Relaxed point defects in AgInS2 (Pna21)

Each is one defect in a periodic cell, named by the atoms that it adds and removes. Nearby atoms may have rearranged, and its site needn't be the most stable one. Unless it was free, the lattice is the bulk crystal's, which may come from another functional.

Fe in place of one In atom (Ag12FeIn11S24, charge +1, atomic moments summing to 3.8 μB), relaxed in HSE06:
48
Lattice="-7.0493 0 6.7441 0 -8.2986 6.7441 7.0493 8.2986 6.7441" pbc="T T T"
S 0.612 1.044 2.621
Ag -0.628 -1.091 3.504
S 3.013 1.029 5.845
S -0.55 3.155 5.84
S -0.401 -5.024 5.905
S -3.979 0.975 5.877
S 2.881 5.246 5.968
S -0.543 -1.209 6.057
Fe 0.536 -3.116 6.749
Ag 0.607 1.024 6.727
In -2.935 -1.081 6.786
Ag 4.162 3.135 6.81
S 0.487 -3.184 9.045
S -6.528 -3.146 9.215
S 3.993 -0.994 9.228
S 0.489 5.151 9.231
S 4.057 7.294 9.242
S -2.912 -5.206 9.349
S -3.007 -1.014 9.266
S 0.602 1.079 9.335
S -2.93 3.098 9.311
S 4.169 3.085 9.378
In -4.057 -7.272 10.136
In -0.542 -5.194 10.093
Ag -0.56 -1.107 10.118
In -4.07 1.056 10.109
In 2.954 1.054 10.129
In -0.581 3.112 10.127
In 6.519 3.114 10.149
Ag -4.173 -3.138 10.204
Ag 2.813 -3.104 10.15
Ag 2.874 5.188 10.162
S 3.033 1 12.611
S -0.5 3.144 12.602
S -0.672 -1.089 12.692
S 2.932 5.211 12.729
S -0.591 7.253 12.726
S -4.334 -3.032 12.762
Ag -6.398 -7.194 13.523
Ag -2.952 -5.075 13.453
In 0.533 -3.099 13.508
In -3.027 -1.024 13.5
In 4.1 -1.038 13.5
Ag 0.62 1.001 13.532
Ag 4.234 3.093 13.51
In 0.568 5.193 13.476
S 0.635 1.078 16.122
Ag -0.661 -1.037 16.902

Fe in place of one In atom (Ag12FeIn11S24, atomic moments summing to 4.5 μB), relaxed in HSE06:
48
Lattice="-7.0493 0 6.7441 0 -8.2986 6.7441 7.0493 8.2986 6.7441" pbc="T T T"
S 0.616 1.06 2.624
Ag -0.631 -1.062 3.501
S 3.025 1.008 5.842
S -0.531 3.149 5.835
S -0.403 -5.02 5.892
S -3.988 0.972 5.862
S -0.565 -1.209 6.05
S 2.885 5.245 5.969
Ag 0.602 1 6.736
Fe 0.536 -3.113 6.751
In -2.939 -1.069 6.774
Ag 4.157 3.124 6.8
S 0.482 -3.188 9.051
S -6.544 -3.14 9.216
S -3.019 -1.002 9.249
S 4.011 -0.994 9.222
S 0.501 5.143 9.226
S 4.035 7.303 9.233
S -2.905 -5.213 9.348
S 0.614 1.074 9.339
S -2.918 3.097 9.33
S 4.168 3.08 9.37
In -4.062 -7.258 10.134
In -0.545 -5.185 10.097
Ag 2.803 -3.087 10.15
Ag -0.575 -1.11 10.132
In 2.965 1.048 10.118
In -4.069 1.052 10.108
In -0.571 3.103 10.119
Ag -4.16 -3.122 10.214
In 6.521 3.127 10.151
Ag 2.89 5.184 10.176
S 3.033 0.999 12.599
S -0.499 3.15 12.595
S -0.656 -1.093 12.704
S 2.914 5.217 12.736
S -0.603 7.255 12.723
S -4.322 -3.034 12.773
Ag -6.411 -7.195 13.537
Ag -2.953 -5.099 13.478
In 0.535 -3.115 13.499
In -3.019 -1.051 13.488
In 4.092 -1.036 13.498
Ag 0.619 1.014 13.534
Ag 4.238 3.093 13.515
In 0.556 5.199 13.489
S 0.628 1.086 16.119
Ag -0.645 -1.045 16.901

Fe in place of one In atom (Ag12FeIn11S24, charge -1, atomic moments summing to 3.7 μB), loosely relaxed in HSE06:
48
Lattice="-7.0493 0 6.7441 0 -8.2986 6.7441 7.0493 8.2986 6.7441" pbc="T T T"
S 0.608 1.063 2.628
Ag -0.637 -1.06 3.495
S 3.035 0.998 5.845
S -0.508 3.143 5.849
S -0.434 -5.032 5.872
S -4.017 0.969 5.865
S -0.593 -1.161 6.024
S 2.894 5.244 5.976
Fe 0.559 -3.085 6.739
Ag 0.599 0.983 6.742
In -2.916 -1.056 6.756
Ag 4.162 3.113 6.787
S 0.473 -3.179 9.105
S -6.56 -3.152 9.212
S -3.036 -0.997 9.239
S 4.022 -0.993 9.218
S 0.502 5.139 9.219
S 4.019 7.3 9.225
S -2.916 3.091 9.343
S 4.165 3.073 9.35
S -2.904 -5.224 9.355
S 0.613 1.068 9.351
In -4.064 -7.253 10.143
In -0.528 -5.156 10.102
Ag 2.783 -3.083 10.149
Ag -0.594 -1.127 10.147
In -4.082 1.045 10.112
In 2.97 1.044 10.105
In -0.57 3.098 10.112
Ag -4.168 -3.117 10.217
In 6.514 3.113 10.191
Ag 2.895 5.173 10.183
S 3.032 0.998 12.586
S -0.495 3.157 12.586
S -0.636 -1.073 12.722
S 2.905 5.221 12.742
S -0.609 7.252 12.723
S -4.247 -3.058 12.768
Ag -6.44 -7.163 13.538
Ag -2.941 -5.12 13.481
In 0.535 -3.112 13.486
In -3.016 -1.084 13.47
In 4.088 -1.032 13.496
Ag 0.63 1.032 13.534
Ag 4.249 3.094 13.521
In 0.557 5.202 13.497
S 0.632 1.085 16.105
Ag -0.634 -1.039 16.9

Fe in place of one In atom (Ag12FeIn11S24, charge +3, atomic moments summing to 2.2 μB), relaxed in HSE06:
48
Lattice="-7.0493 0 6.7441 0 -8.2986 6.7441 7.0493 8.2986 6.7441" pbc="T T T"
S 0.601 1.055 2.599
Ag -0.625 -1.065 3.477
S -0.424 -5 5.923
S -3.984 0.988 5.897
S 3.008 1.007 5.875
S -0.555 3.136 5.859
S 2.904 5.235 5.946
S -0.532 -1.221 6.041
Ag 0.609 1.002 6.721
Fe 0.558 -3.106 6.766
In -2.931 -1.079 6.784
Ag 4.139 3.131 6.78
S 0.521 -3.172 9.067
S -6.54 -3.13 9.233
S 4.031 -1.003 9.246
S 0.513 5.143 9.248
S -2.918 -5.202 9.336
S -2.994 -1.019 9.269
S 0.608 1.06 9.325
S -2.937 3.093 9.317
S 4.052 7.302 9.258
S 4.135 3.091 9.355
In -0.556 -5.188 10.106
Ag 2.838 -3.122 10.126
Ag -0.574 -1.111 10.11
In -4.09 1.043 10.122
In -0.586 3.085 10.142
Ag 2.896 5.183 10.135
In -4.077 -7.246 10.157
Ag -4.175 -3.14 10.191
In 2.952 1.043 10.152
In 6.498 3.132 10.168
S 3.019 1.016 12.641
S -0.525 3.149 12.63
S -0.636 -1.09 12.693
S 2.926 5.208 12.7
S -0.594 7.271 12.703
S -4.322 -3.042 12.755
Ag -6.406 -7.184 13.497
Ag -2.954 -5.081 13.464
In 0.55 -3.119 13.495
In -2.994 -1.053 13.505
In 4.104 -1.038 13.511
Ag 0.61 1.021 13.517
Ag 4.214 3.109 13.484
In 0.56 5.217 13.489
S 0.607 1.092 16.119
Ag -0.63 -1.058 16.875

Fe in place of one In atom (Ag12FeIn11S24, charge -2, atomic moments summing to 3.1 μB), relaxed in HSE06:
48
Lattice="-7.0493 0 6.7441 0 -8.2986 6.7441 7.0493 8.2986 6.7441" pbc="T T T"
S 0.586 1.062 2.62
Ag -0.642 -1.058 3.491
S 3.025 0.995 5.848
S -0.43 -5.041 5.872
S -4.016 0.987 5.875
S -0.522 3.137 5.858
S -0.597 -1.16 6.019
S 2.922 5.223 5.97
Ag 0.599 0.981 6.747
Fe 0.545 -3.09 6.755
In -2.921 -1.048 6.752
Ag 4.176 3.093 6.788
S 0.478 -3.179 9.129
S -6.556 -3.142 9.221
S -3.043 -0.987 9.234
S 4.024 -1.006 9.208
S 0.507 5.141 9.226
S 4.024 7.305 9.238
S 0.592 1.049 9.339
S -2.936 3.099 9.331
S 4.161 3.076 9.349
S -2.908 -5.211 9.358
In -4.069 -7.25 10.143
In -0.537 -5.158 10.117
In 2.955 1.035 10.106
In -4.093 1.061 10.11
In -0.577 3.091 10.106
Ag -4.163 -3.104 10.215
Ag 2.799 -3.086 10.162
Ag -0.605 -1.14 10.15
In 6.509 3.115 10.177
Ag 2.9 5.167 10.18
S 3.04 1.004 12.598
S -0.479 3.157 12.594
S -0.641 -1.068 12.715
S 2.923 5.216 12.74
S -0.577 7.259 12.714
S -4.266 -3.054 12.752
Ag -6.439 -7.173 13.542
Ag -2.949 -5.091 13.479
In 0.556 -3.106 13.483
In -3.011 -1.094 13.467
In 4.105 -1.037 13.494
Ag 0.639 1.025 13.529
Ag 4.263 3.103 13.524
In 0.564 5.208 13.497
S 0.628 1.084 16.099
Ag -0.647 -1.046 16.888

Fe in place of one In atom (Ag12FeIn11S24, charge +2, atomic moments summing to 1.4 μB), loosely relaxed in HSE06:
48
Lattice="-7.0493 0 6.7441 0 -8.2986 6.7441 7.0493 8.2986 6.7441" pbc="T T T"
S 0.612 1.058 2.579
Ag -0.618 -1.051 3.46
S -0.44 -5.005 5.898
S -4.003 0.997 5.888
S 3.012 1 5.86
S -0.545 3.134 5.874
S -0.557 -1.179 6.008
S 2.911 5.23 5.968
Ag 0.613 0.998 6.73
Fe 0.556 -3.076 6.791
In -2.917 -1.066 6.772
Ag 4.151 3.117 6.799
S 0.54 -3.162 9.16
S -6.55 -3.138 9.221
S 4.021 -1.003 9.228
S 0.492 5.139 9.245
S -2.896 -5.209 9.322
S -2.992 -1.016 9.252
S 0.6 1.061 9.34
S -2.951 3.097 9.322
S 4.037 7.301 9.253
S 4.127 3.091 9.359
In -4.062 -7.242 10.148
In -0.533 -5.19 10.116
Ag -0.582 -1.116 10.141
In -4.092 1.033 10.113
In 2.953 1.046 10.131
In -0.597 3.089 10.137
Ag -4.168 -3.145 10.191
Ag 2.85 -3.108 10.151
In 6.496 3.132 10.167
Ag 2.88 5.183 10.154
S 3.018 1.01 12.623
S -0.513 3.151 12.618
S -4.293 -3.065 12.738
S -0.635 -1.081 12.728
S 2.937 5.206 12.712
S -0.601 7.262 12.702
Ag -6.416 -7.175 13.463
Ag -2.948 -5.077 13.461
In 0.549 -3.117 13.499
In -3.02 -1.084 13.47
In 4.095 -1.04 13.521
Ag 0.618 1.03 13.537
Ag 4.234 3.086 13.462
In 0.566 5.208 13.495
S 0.612 1.086 16.129
Ag -0.654 -1.06 16.872
